Relaxed structures from a DFT study of the reaction Al-N + NH3 → Al-NH2 + H-N of one molecule with one Al-N bond in amorphous AlN

They can include metastable forms, forms that only their symmetry keeps from distorting, and reference structures, such as a clean host or a free molecule. Many lattices were held, and may come from another functional. Learned potentials proposed many of the starting structures, and made any amorphous part.

A cell of the film with the gas or its products, at a minimum along the reaction's path (54 Al, 3 H and 55 N atoms), relaxed in r2SCAN+rVV10:
112
Lattice="10.9752 -0.1282 -0.0879 -0.1298 10.3361 -0.1407 -0.0897 -0.1391 10.4446" pbc="T T T"
Al 9.204 2.519 -0.078
Al 9.317 7.187 -0.132
Al 2.884 6.711 0.082
N 5.621 2.526 0.261
N 6.033 5.405 0.289
N 10.475 3.827 0.369
N 10.851 8.014 0.361
Al 0.7 2.556 0.709
Al 7.06 6.828 0.65
N 3.803 8.305 0.757
Al 3.791 2.55 0.942
Al 10.801 9.906 0.933
Al 2.586 9.735 1.177
N 6.401 0.214 1.318
N 1.779 5.943 1.288
N 8.728 6.11 1.292
Al 7.573 9.302 1.286
N 8.426 2.681 1.616
Al 9.342 4.418 1.732
Al 6.723 2.035 1.804
Al 0.63 7.186 1.841
N 3.503 0.977 1.882
Al 5.388 4.899 1.978
N 6.691 7.827 2.182
N 9.145 9.986 2.172
Al 4.793 7.894 2.307
N 3.933 3.712 2.353
N 1.173 9.871 2.437
Al 5.062 0.34 2.632
Al 9.476 1.554 2.733
N 0.495 2.306 2.652
Al 2.804 5.228 2.672
N 4.378 6.226 2.906
Al 7.816 6.505 2.906
Al 2.005 1.211 3.067
N 6.872 4.922 3.304
N 5.875 1.774 3.504
N 9.863 4.601 3.521
N 4.522 9.258 3.539
N 0.463 7.363 3.612
Al 8.826 9.14 3.843
Al 4.365 2.754 3.974
Al 0.455 3.737 3.954
Al 0.625 9.134 3.989
Al 8.291 3.973 4.347
N 1.9 4.946 4.281
Al 5.441 5.665 4.341
N 8.675 7.274 4.311
N 8.655 2.084 4.396
Al 10.19 6.227 4.372
N 2.93 1.437 4.741
Al 5.841 8.863 4.814
Al 7.045 1.276 4.88
N 7.419 9.807 4.897
Al 3.367 9.89 4.926
N 10.252 9.848 5.042
N 4.829 4.125 5.216
Al 1.635 6.916 5.168
N 1.873 8.875 5.332
N 5.881 7.082 5.406
Al 9.92 1.479 5.627
N 0.189 2.929 5.653
Al 3.161 4.735 5.672
Al 7.629 6.713 5.795
N 7.897 4.746 6.065
Al 1.81 2.112 6.204
N -0.009 6.271 6.18
N 4.649 9.427 6.198
N 3.109 6.482 6.34
Al 8.707 9.526 6.334
Al 6.185 3.77 6.447
N 6.396 1.864 6.588
Al 0.762 9.619 6.559
Al 0.603 4.482 6.708
Al 4.59 7.582 6.678
N 2.362 3.707 6.888
N 8.207 7.901 7.113
N 9.292 0.837 7.271
H 4.041 2.308 7.326
Al 9.938 7.112 7.429
Al 5.389 0.311 7.503
N 1.367 0.87 7.603
Al 7.723 1.516 7.913
N 10.739 8.779 7.879
Al 8.119 4.678 7.983
Al 2.373 6.16 8.013
H 4.698 3.595 8.071
N 6.195 4.628 8.128
N 4.142 2.744 8.238
Al 10.639 0.377 8.524
N 0.992 4.935 8.479
N 5.289 7.628 8.465
Al 7.027 8.486 8.526
N 6.848 0.038 8.666
Al 2.514 3.775 8.822
N 9.36 5.898 8.809
H 4.683 2.186 8.888
N 8.06 3.014 9.005
N 2.316 7.667 8.979
N 4.182 0.132 9.086
Al 5.186 5.838 9.055
Al 2.415 0.838 9.23
N 3.487 5.313 9.297
Al 3.891 8.62 9.333
Al 0.835 8.533 9.426
Al 10.733 4.909 9.594
Al 6.447 3.704 9.789
Al 5.723 0.56 10.108
N 2.232 2.503 10.192
N 7.738 8.105 10.169
N 1.401 10.044 10.222
N 10.285 0.948 10.289

A cell of the film after the reaction (54 Al, 3 H and 55 N atoms), relaxed in r2SCAN+rVV10:
112
Lattice="10.9752 -0.1282 -0.0879 -0.1298 10.3361 -0.1407 -0.0897 -0.1391 10.4446" pbc="T T T"
Al 9.324 7.178 -0.174
Al 2.851 6.786 0.097
N 5.629 2.539 0.209
N 10.483 3.833 0.328
N 6.026 5.406 0.259
N 10.859 8.008 0.334
Al 0.722 2.574 0.648
Al 7.072 6.826 0.63
N 3.813 8.308 0.744
Al 3.813 2.526 0.903
Al 10.803 9.909 0.898
Al 7.572 9.308 1.245
Al 2.587 9.731 1.158
N 6.399 0.219 1.276
N 1.797 5.946 1.273
N 8.733 6.108 1.261
N 8.427 2.684 1.557
Al 9.339 4.413 1.7
N 3.507 0.974 1.847
Al 6.727 2.04 1.765
Al 0.584 7.139 1.822
Al 5.425 4.909 1.99
N 9.147 10.011 2.122
N 6.699 7.83 2.151
N 3.947 3.72 2.294
Al 4.808 7.878 2.304
N 1.17 9.883 2.401
Al 5.072 0.336 2.596
N 0.51 2.324 2.591
Al 2.831 5.239 2.645
Al 9.467 1.578 2.696
N 4.408 6.214 2.934
Al 7.836 6.516 2.89
Al 1.999 1.215 3.024
N 6.896 4.924 3.301
N 5.868 1.781 3.456
N 9.871 4.616 3.475
N 4.534 9.259 3.51
N 0.45 7.36 3.589
Al 8.83 9.169 3.792
Al 4.355 2.746 3.926
Al 0.455 3.755 3.887
Al 0.624 9.131 3.945
N 1.89 4.969 4.22
N 8.699 7.329 4.263
N 8.639 2.111 4.364
Al 8.313 4.019 4.395
Al 5.492 5.61 4.388
Al 10.176 6.222 4.393
N 2.929 1.429 4.688
Al 7.028 1.309 4.849
Al 5.855 8.861 4.789
N 7.419 9.833 4.845
Al 3.377 9.886 4.889
N 10.261 9.868 4.998
Al 1.643 6.93 5.121
N 4.782 4.081 5.209
N 1.881 8.876 5.288
N 5.913 7.078 5.394
Al 9.907 1.487 5.575
N 0.179 2.925 5.578
Al 3.124 4.749 5.593
Al 7.683 6.749 5.766
N 8.244 4.955 6.017
Al 1.795 2.104 6.118
N 0.079 6.31 6.176
N 4.646 9.409 6.169
N 3.125 6.467 6.335
Al 8.7 9.549 6.277
Al 0.762 9.625 6.508
N 6.358 1.785 6.568
Al 0.554 4.472 6.647
Al 4.609 7.572 6.644
Al 5.516 3.451 6.809
N 2.311 3.714 6.781
N 8.222 7.953 7.086
N 9.294 0.847 7.226
Al 9.928 7.115 7.389
Al 5.389 0.293 7.478
H 3.761 2.007 7.538
N 1.381 0.879 7.555
Al 8.106 4.669 7.832
N 10.768 8.78 7.842
Al 7.718 1.511 7.87
Al 2.257 6.168 7.933
N 4.198 2.779 8.05
N 6.223 4.64 8.071
N 1.006 4.883 8.447
N 5.295 7.635 8.435
Al 10.643 0.379 8.472
Al 7.05 8.505 8.497
N 6.854 0.037 8.649
Al 2.523 3.695 8.633
H 4.683 2.343 8.836
N 9.361 5.905 8.766
N 8.078 3.016 8.941
Al 5.268 5.867 8.992
N 2.327 7.62 8.968
N 4.185 0.111 9.058
Al 2.429 0.815 9.192
Al 3.905 8.615 9.311
N 3.526 5.315 9.351
Al 0.838 8.525 9.394
Al 10.695 4.88 9.513
Al 6.48 3.71 9.734
H 3.774 4.595 10.041
Al 5.724 0.574 10.065
N 2.279 2.517 10.108
N 7.744 8.099 10.139
N 10.316 0.956 10.236
N 1.424 10.027 10.185
Al 9.126 2.38 10.312

A cell of the film after the gas was taken out (54 Al and 54 N atoms), relaxed in r2SCAN+rVV10:
108
Lattice="10.9752 -0.1282 -0.0879 -0.1298 10.3361 -0.1407 -0.0897 -0.1391 10.4446" pbc="T T T"
Al 9.318 7.189 -0.16
Al 9.186 2.527 -0.107
Al 2.886 6.743 0.111
N 5.595 2.546 0.237
N 10.483 3.833 0.322
N 6.021 5.41 0.252
N 10.847 8.02 0.353
Al 7.057 6.829 0.611
Al 0.704 2.551 0.664
N 3.809 8.338 0.741
Al 3.798 2.56 0.91
Al 10.791 9.914 0.927
Al 7.561 9.317 1.243
Al 2.579 9.749 1.164
N 6.389 0.232 1.259
N 1.798 5.949 1.319
N 8.735 6.113 1.265
N 8.434 2.689 1.597
Al 9.353 4.422 1.71
Al 6.723 2.049 1.763
Al 0.612 7.171 1.829
N 3.499 0.992 1.858
Al 5.382 4.906 1.944
N 6.693 7.837 2.142
N 9.136 10.001 2.149
N 3.921 3.718 2.331
Al 4.801 7.906 2.287
N 1.169 9.877 2.429
Al 5.068 0.349 2.594
N 0.506 2.32 2.62
Al 9.471 1.566 2.72
Al 2.812 5.231 2.705
N 4.382 6.237 2.885
Al 7.817 6.518 2.871
Al 2.006 1.215 3.051
N 6.878 4.935 3.266
N 5.889 1.782 3.468
N 9.876 4.594 3.511
N 4.529 9.272 3.514
N 0.473 7.349 3.602
Al 8.82 9.15 3.819
Al 4.368 2.75 3.939
Al 0.47 3.723 3.951
Al 0.631 9.122 3.976
Al 8.278 3.989 4.337
Al 5.452 5.672 4.309
N 8.671 7.28 4.284
N 8.676 2.101 4.404
N 1.922 4.915 4.361
Al 10.186 6.229 4.357
N 2.94 1.425 4.712
Al 5.834 8.88 4.802
Al 7.045 1.295 4.862
N 7.413 9.825 4.87
Al 3.367 9.886 4.899
N 10.253 9.845 5.026
N 4.841 4.13 5.15
Al 1.643 6.895 5.165
N 1.878 8.858 5.322
N 5.868 7.094 5.379
Al 9.956 1.491 5.627
N 0.279 2.915 5.668
Al 3.225 4.687 5.749
Al 7.614 6.717 5.769
N 7.858 4.756 6.046
Al 1.904 2.064 6.237
N -0.009 6.269 6.164
N 4.64 9.435 6.181
Al 8.688 9.54 6.306
N 3.11 6.457 6.362
Al 6.08 3.748 6.464
Al 0.749 9.595 6.543
N 6.346 1.871 6.576
Al 0.663 4.482 6.648
Al 4.589 7.591 6.663
N 2.605 3.546 7.02
N 8.189 7.914 7.081
N 9.275 0.848 7.25
Al 9.914 7.115 7.399
Al 5.334 0.375 7.466
N 1.343 0.836 7.586
Al 7.697 1.522 7.889
Al 8.057 4.678 7.947
N 10.723 8.768 7.87
Al 2.363 6.211 8.028
N 6.127 4.612 8.096
N 0.988 4.936 8.412
Al 10.619 0.371 8.498
N 5.272 7.634 8.45
Al 7.007 8.507 8.5
N 6.812 0.051 8.627
N 9.325 5.898 8.766
Al 2.471 3.852 8.861
N 4.155 0.189 9.032
N 8.028 3.022 8.982
Al 5.155 5.833 9.026
N 2.308 7.698 8.994
Al 2.401 0.842 9.186
N 3.456 5.339 9.317
Al 3.889 8.655 9.31
Al 0.819 8.555 9.423
Al 10.672 4.871 9.486
Al 6.367 3.692 9.717
Al 5.69 0.621 10.051
N 2.269 2.514 10.124
N 7.741 8.11 10.134
N 1.391 10.072 10.214
N 10.278 0.959 10.26

A cell of the film with the gas or its products, at a minimum along the reaction's path (54 Al, 3 H and 55 N atoms), relaxed in r2SCAN+rVV10:
112
Lattice="10.9752 -0.1282 -0.0879 -0.1298 10.3361 -0.1407 -0.0897 -0.1391 10.4446" pbc="T T T"
Al 9.328 7.205 -0.175
Al 2.845 6.726 -0.049
N 5.596 2.607 0.138
N 10.47 3.86 0.229
N 10.787 8.15 0.336
Al 7.05 6.707 0.429
N 5.666 5.484 0.522
Al 0.661 2.562 0.583
N 3.673 8.306 0.692
Al 3.772 2.584 0.772
Al 10.68 9.975 0.892
N 1.585 5.916 1.011
Al 2.516 9.789 1.117
N 6.328 0.235 1.161
N 8.676 6.085 1.221
Al 7.484 9.29 1.183
N 8.374 2.743 1.505
Al 6.675 2.044 1.675
Al 9.364 4.435 1.654
Al 0.597 7.284 1.719
N 3.456 1.038 1.818
N 6.615 7.817 2.047
Al 5.208 4.908 2.122
N 9.044 10.068 2.108
N 3.728 3.741 2.173
Al 4.735 7.854 2.217
N 1.092 9.924 2.357
Al 5.034 0.321 2.504
N 0.409 2.353 2.58
Al 2.652 5.238 2.576
Al 9.382 1.623 2.676
Al 7.713 6.535 2.814
Al 1.901 1.244 2.984
N 4.195 6.265 2.979
N 5.812 1.788 3.359
N 6.806 4.983 3.419
N 4.488 9.258 3.44
N 9.816 4.643 3.472
N 0.477 7.39 3.484
Al 4.181 2.674 3.661
Al 8.744 9.208 3.767
Al 0.379 3.761 3.919
Al 0.561 9.171 3.912
N 1.76 4.97 4.201
N 8.63 7.344 4.188
Al 10.153 6.317 4.255
N 8.59 2.162 4.387
Al 8.277 4.066 4.412
Al 5.312 5.662 4.392
N 2.824 1.421 4.631
Al 6.935 1.317 4.786
Al 5.783 8.83 4.75
N 7.331 9.847 4.822
Al 3.304 9.88 4.808
N 4.547 4.021 4.855
N 10.193 9.917 4.972
Al 1.608 6.947 5.075
N 1.807 8.895 5.258
N 5.896 7.036 5.455
Al 9.899 1.566 5.594
Al 2.985 4.64 5.555
N 0.223 3.052 5.694
Al 7.721 6.77 5.764
N -0.02 6.502 6.081
N 4.542 9.363 6.096
Al 1.838 2.112 6.202
N 8.502 4.917 6.215
N 3.081 6.398 6.224
Al 8.6 9.621 6.272
Al 4.848 3.031 6.384
N 6.105 1.701 6.5
H 6.701 4.452 6.488
Al 0.685 9.666 6.468
Al 10.818 4.58 6.564
Al 4.52 7.583 6.646
H 5.35 5.33 6.758
N 3.097 3.232 6.972
N 5.806 4.458 7.03
N 8.194 7.99 7.072
N 9.17 0.943 7.191
Al 5.281 0.217 7.43
Al 9.937 7.266 7.391
N 1.257 0.914 7.515
Al 7.554 1.591 7.821
N 10.688 8.905 7.827
Al 2.271 6.163 7.858
H 6.197 4.699 7.97
N 1.019 4.739 8.152
Al 8.382 4.858 8.172
Al 10.539 0.442 8.421
N 5.149 7.734 8.438
Al 6.985 8.493 8.498
N 6.782 0.045 8.568
Al 2.551 3.78 8.674
N 9.78 6.026 8.821
N 7.93 3.08 8.914
N 2.176 7.64 8.885
N 4.101 0.211 8.961
N 6.947 5.567 9.028
Al 2.353 0.883 9.085
N 3.48 5.335 9.11
Al 5.154 6.025 9.225
Al 3.732 8.704 9.257
Al 0.75 8.61 9.371
Al 0.166 5.133 9.754
Al 5.664 0.662 9.958
N 2.232 2.542 10.024
Al 6.517 3.937 10.002
N 7.753 8.131 10.113
N 1.413 10.098 10.125
N 10.244 0.991 10.2
Al 9.07 2.443 10.233

A cell of the film with the gas or its products, at a minimum along the reaction's path (54 Al, 3 H and 55 N atoms), relaxed in r2SCAN+rVV10:
112
Lattice="10.9752 -0.1282 -0.0879 -0.1298 10.3361 -0.1407 -0.0897 -0.1391 10.4446" pbc="T T T"
Al 2.813 6.744 -0.068
N 5.533 2.501 0.143
N 10.445 3.848 0.203
N 5.838 5.331 0.29
Al 7.1 6.703 0.312
N 10.818 8.142 0.332
Al 0.635 2.551 0.572
N 3.653 8.304 0.665
Al 3.748 2.543 0.797
Al 10.68 9.97 0.883
N 1.588 5.883 1
Al 2.491 9.774 1.103
N 6.322 0.198 1.166
N 8.719 6.101 1.165
Al 7.5 9.281 1.164
N 8.374 2.713 1.501
Al 6.673 2.024 1.649
Al 9.333 4.424 1.627
Al 0.569 7.225 1.708
N 3.445 1.002 1.805
N 6.604 7.759 1.931
Al 5.302 4.906 1.968
N 9.051 10.057 2.1
N 3.816 3.726 2.188
Al 4.744 7.861 2.171
N 1.086 9.933 2.356
Al 5.025 0.317 2.502
Al 2.708 5.213 2.545
N 0.424 2.352 2.562
Al 9.384 1.615 2.664
Al 7.732 6.533 2.738
N 4.27 6.228 2.871
Al 1.922 1.244 2.978
N 5.825 1.778 3.346
N 6.842 4.965 3.324
N 9.824 4.636 3.448
N 4.501 9.234 3.423
N 0.492 7.374 3.474
Al 4.259 2.718 3.723
Al 8.761 9.202 3.75
Al 0.4 3.763 3.89
Al 0.571 9.159 3.896
N 8.625 7.335 4.141
N 1.827 4.938 4.18
Al 10.149 6.31 4.227
Al 5.378 5.625 4.334
N 8.593 2.154 4.373
Al 8.269 4.057 4.396
N 2.853 1.43 4.627
Al 5.791 8.817 4.74
Al 6.946 1.3 4.763
N 7.341 9.83 4.794
Al 3.316 9.87 4.795
N 4.673 4.042 4.992
N 10.197 9.907 4.961
Al 1.612 6.937 5.063
N 1.812 8.89 5.246
N 5.9 7.014 5.411
Al 9.9 1.567 5.576
Al 3.034 4.641 5.572
N 0.221 3.052 5.667
Al 7.715 6.749 5.719
N -0.024 6.486 6.053
N 4.553 9.338 6.077
Al 1.83 2.111 6.181
N 8.454 4.912 6.193
N 3.067 6.396 6.229
Al 8.617 9.617 6.24
N 6.117 1.667 6.462
Al 4.867 2.998 6.494
Al 10.83 4.568 6.54
Al 0.688 9.666 6.455
Al 4.539 7.545 6.617
N 3.059 3.23 6.966
N 8.185 7.992 7.036
N 9.163 0.943 7.173
H 6.2 4.565 7.34
Al 5.27 0.198 7.413
Al 9.941 7.259 7.359
N 1.244 0.916 7.501
Al 7.545 1.589 7.78
H 4.606 4.609 7.827
N 10.674 8.904 7.805
N 5.487 4.075 7.89
Al 2.232 6.172 7.851
N 0.996 4.731 8.138
Al 8.391 4.813 8.129
H 7.371 6.617 8.127
Al 10.528 0.441 8.408
N 5.141 7.751 8.416
Al 6.988 8.574 8.502
N 6.761 0.077 8.569
Al 2.501 3.777 8.681
N 7.066 5.915 8.806
N 9.796 6.023 8.785
N 4.073 0.188 8.93
N 7.898 3.1 8.887
N 2.15 7.655 8.86
Al 2.337 0.884 9.076
N 3.429 5.362 9.124
Al 5.182 5.983 9.09
Al 3.711 8.688 9.222
Al 0.736 8.623 9.355
Al 6.255 3.704 9.666
Al 0.149 5.124 9.743
Al 5.616 0.598 9.969
N 2.218 2.539 10.033
N 7.82 8.199 10.081
N 1.382 10.114 10.119
N 10.214 0.989 10.179
Al 9.034 2.443 10.226
Al 9.274 7.089 10.226

A cell of the film after the reaction (54 Al, 3 H and 55 N atoms), relaxed in r2SCAN+rVV10:
112
Lattice="10.9752 -0.1282 -0.0879 -0.1298 10.3361 -0.1407 -0.0897 -0.1391 10.4446" pbc="T T T"
Al 2.84 6.753 -0.033
N 5.99 5.38 0.094
N 10.484 3.896 0.209
N 10.819 8.087 0.291
N 5.648 2.521 0.508
Al 7.037 6.806 0.509
Al 0.697 2.615 0.589
N 3.747 8.336 0.661
Al 3.784 2.56 0.904
Al 10.764 9.971 0.858
Al 2.551 9.776 1.109
N 1.761 5.971 1.185
N 8.697 6.115 1.178
Al 7.564 9.289 1.188
N 6.4 0.19 1.286
N 8.459 2.73 1.534
Al 9.38 4.463 1.635
Al 0.637 7.246 1.734
N 3.484 0.993 1.819
Al 6.79 2.005 1.856
Al 5.372 4.863 1.873
N 6.656 7.807 2.036
N 9.126 10.058 2.076
Al 4.778 7.912 2.203
N 3.86 3.746 2.28
N 1.13 9.945 2.352
Al 5.05 0.359 2.571
N 0.498 2.388 2.557
Al 2.799 5.279 2.6
Al 9.504 1.628 2.66
N 4.404 6.233 2.8
Al 7.8 6.545 2.79
Al 1.985 1.263 2.986
N 6.914 4.954 3.274
N 9.909 4.688 3.421
N 5.849 1.782 3.47
N 0.508 7.439 3.498
N 4.51 9.259 3.464
Al 8.817 9.255 3.755
Al 4.333 2.783 3.876
Al 0.491 3.816 3.881
Al 0.621 9.206 3.912
N 8.68 7.391 4.143
N 1.889 5.022 4.221
Al 10.195 6.359 4.242
N 8.66 2.163 4.346
Al 8.353 4.057 4.324
Al 5.452 5.659 4.27
N 2.891 1.471 4.642
Al 5.837 8.894 4.748
Al 3.359 9.939 4.844
N 7.395 9.885 4.806
Al 7.002 1.364 4.851
N 10.241 9.953 4.969
N 4.768 4.156 5.069
Al 1.641 6.993 5.08
N 1.859 8.949 5.266
N 5.937 7.08 5.353
Al 9.956 1.599 5.572
N 0.258 3.084 5.643
Al 3.101 4.725 5.609
Al 7.755 6.831 5.674
N 8.629 4.919 6.046
N -0.004 6.571 6.072
N 4.629 9.434 6.124
Al 1.9 2.196 6.188
N 3.093 6.492 6.249
Al 8.661 9.663 6.244
Al 10.74 4.621 6.432
N 6.215 1.83 6.52
Al 0.728 9.7 6.474
Al 4.57 7.61 6.593
Al 5.141 3.417 6.762
H 6.15 5.734 6.84
N 3.049 3.399 6.94
N 8.175 8.04 7.021
N 9.216 0.98 7.185
Al 5.321 0.341 7.448
Al 9.886 7.284 7.352
N 1.304 0.954 7.525
N 6.194 5.05 7.602
Al 7.599 1.616 7.816
Al 8.061 4.746 7.828
Al 2.231 6.222 7.849
N 10.691 8.914 7.817
N 0.898 4.817 8.089
Al 10.577 0.477 8.419
N 5.226 7.709 8.399
Al 6.987 8.571 8.455
N 6.801 0.118 8.637
N 5.016 3.085 8.597
Al 2.4 3.822 8.649
N 9.403 5.978 8.693
H 4.534 2.22 8.827
N 7.946 3.138 8.909
Al 5.128 5.899 8.915
N 2.22 7.698 8.88
N 4.141 0.226 9.02
H 4.382 3.817 8.961
Al 2.369 0.892 9.128
N 3.387 5.362 9.132
Al 3.816 8.686 9.243
Al 10.761 4.926 9.378
Al 0.777 8.626 9.352
Al 6.341 3.551 9.816
Al 5.697 0.624 10.107
N 2.273 2.57 10.054
N 7.73 8.107 10.06
N 10.266 1.032 10.185
Al 9.08 2.466 10.247
Al 9.229 7.063 10.229
N 1.386 10.114 10.151

A cell of the film after the reaction (54 Al, 3 H and 55 N atoms), relaxed in r2SCAN+rVV10:
112
Lattice="10.7071 0.0089 -0.0502 0.0083 10.5959 -0.0357 -0.0521 -0.0339 10.4276" pbc="T T T"
Al 9.755 8.858 -0.065
Al 3.635 7.224 0.019
Al 1.836 9.593 -0.004
Al 5.83 1.948 0.125
N 4.423 5.415 0.081
Al 6.925 7.775 0.121
Al 4.633 9.844 0.136
N 0.153 6.011 0.33
N 3.967 2.183 0.538
N 5.185 8.114 0.455
H 6.678 10.555 0.595
Al 0.489 4.2 0.706
Al 9.024 6.11 0.685
N 6.727 3.415 0.913
Al 3.493 3.924 0.89
N 5.808 0.367 0.991
Al 8.601 3.139 1.062
N 8.568 7.861 1.057
N 0.53 8.984 1.096
N 3.165 9.993 1.245
Al 8.832 0.104 1.594
Al 0.946 7.198 1.565
N 2.831 7.112 1.75
H 6.76 9.124 1.68
Al 3.325 1.125 1.977
N 8.729 4.814 1.966
Al 4.32 6.027 1.955
N 9.081 1.814 2.236
N 7.306 9.748 2.266
Al 7.047 4.408 2.545
Al 3.271 8.701 2.632
N 0.641 3.953 2.669
N 3.698 4.46 2.715
N 5.995 5.934 2.682
Al 0.763 10.021 2.749
Al 9.103 8.21 2.876
N 1.605 1.134 3.019
N 10.5 6.96 2.973
Al 5.751 10.557 2.951
H 7.502 9.199 3.104
Al 10.038 5.18 3.212
N 9.674 10.011 3.162
Al 0.07 2.252 3.256
N 4.505 1.299 3.416
N 4.886 8.862 3.579
Al 2.159 4.318 3.791
Al 6.013 7.367 3.835
N 1.793 8.932 3.848
Al 8.634 0.934 3.869
Al 5.119 4.746 4.043
N 6.681 3.601 4.245
N 7.765 7.956 4.344
Al 2.951 1.412 4.449
Al 0.889 7.4 4.418
N 6.957 0.503 4.512
Al 5.795 1.954 4.696
N 9.638 2.06 4.919
N 1.696 5.783 4.918
N 2.683 3.098 5.037
N 9.423 5.081 4.976
N 4.944 6.207 5.189
Al 8.437 3.559 5.334
Al 4.356 9.177 5.349
Al 8.712 6.778 5.423
Al 1.933 9.559 5.605
Al 7.371 9.617 5.559
N 3.349 0.128 5.77
Al 3.176 6.254 5.939
N 10.413 7.479 5.888
Al 0.221 5.588 6.105
N 2.927 8.101 6.229
Al 9.848 0.934 6.409
N 5.869 8.918 6.363
N 5.184 2.197 6.475
Al 3.591 3.234 6.562
Al 5.841 7.036 6.561
N 0.64 10.276 6.64
N 7.611 6.568 6.927
N 8.627 10.144 6.886
Al 10.155 8.922 7.029
N 8.148 3.556 7.221
Al 4.152 0.803 7.34
N 3.18 4.912 7.351
Al 6.484 2.658 7.729
Al 1.292 0.942 7.84
N 10.409 1.881 7.88
N 2.749 2.144 7.914
N 0.276 5.004 7.904
Al 7.389 5.065 7.938
Al 3.24 8.299 8
N 4.81 7.161 8.131
Al 5.633 8.892 8.212
Al 9.743 3.527 8.254
Al 1.854 4.077 8.324
Al 8.221 7.45 8.421
N 5.855 4.255 8.507
Al 4.452 5.41 8.547
N 4.143 9.946 8.621
N 9.965 7.99 8.683
Al 7.86 10.565 8.703
N 6.613 1.332 8.943
Al 0.532 6.647 9.081
N 7.214 8.836 9.067
N 2.14 7.795 9.374
N 1.329 0.601 9.71
Al 10.295 1.361 9.711
N 7.635 6.009 9.7
Al 2.564 1.991 9.78
N 9.106 0.011 10.193
N 9.805 3.153 10.159
N 1.945 3.744 10.157
Al 6.217 4.784 10.258
